Relaxed point defects in Ti2Ge (P4/nmm)

Each is one defect in a periodic cell, named by the atoms that it adds and removes. Nearby atoms may have rearranged, and its site needn't be the most stable one. Unless it was free, the lattice is the bulk crystal's, which may come from another functional.

One interstitial O atom (Ge16OTi32), relaxed in r2SCAN with the lattice free:
49
Lattice="-3.7339 -3.7339 -7.1509 -3.6666 11.1344 0 0.1345 29.7365 -0.0001" pbc="T T T"
Ti -4.624 0.907 -7.137
Ti -4.642 4.62 -7.137
Ti -6.456 6.454 -7.143
Ti -4.617 8.35 -7.136
Ti -6.477 10.207 -7.143
Ti -4.609 12.075 -7.143
Ti -6.443 13.889 -7.137
Ti -4.572 15.71 -7.119
Ti -6.487 17.626 -7.119
Ti -4.56 19.553 -7.119
Ti -6.419 21.349 -7.137
Ti -4.523 23.188 -7.143
Ti -6.38 25.049 -7.137
Ti -4.515 26.913 -7.137
Ti -6.312 28.772 -7.119
Ti -6.355 32.509 -7.137
Ge -4.627 6.482 -5.162
Ge -4.604 10.202 -5.181
Ge -4.581 13.904 -5.162
Ge -4.551 21.359 -5.162
Ge -4.528 25.061 -5.181
Ge -4.505 28.781 -5.162
Ge -4.499 32.5 -5.176
Ge -4.566 17.632 -5.044
Ti -2.785 0.915 -4.586
Ti -2.757 4.64 -4.609
Ti -2.744 8.342 -4.61
Ti -2.733 12.064 -4.581
Ti -2.721 15.787 -4.611
Ti -2.708 19.489 -4.609
Ti -2.681 23.214 -4.586
Ti -2.665 26.933 -4.581
Ti -4.582 10.179 -2.556
Ti -4.55 25.084 -2.556
Ti -4.499 32.5 -2.561
Ti -4.599 13.906 -2.536
Ti -4.566 17.632 -2.494
Ti -4.533 21.357 -2.536
Ti -4.507 28.799 -2.536
Ti -4.491 36.201 -2.536
Ge -2.727 4.669 -1.971
Ge -2.748 8.346 -1.967
Ge -2.733 12.064 -1.952
Ge -2.717 15.783 -1.967
Ge -2.738 19.459 -1.971
Ge -2.732 23.265 -1.973
Ge -2.665 26.933 -1.952
Ge -2.599 30.6 -1.973
O -0.832 21.365 -0.561
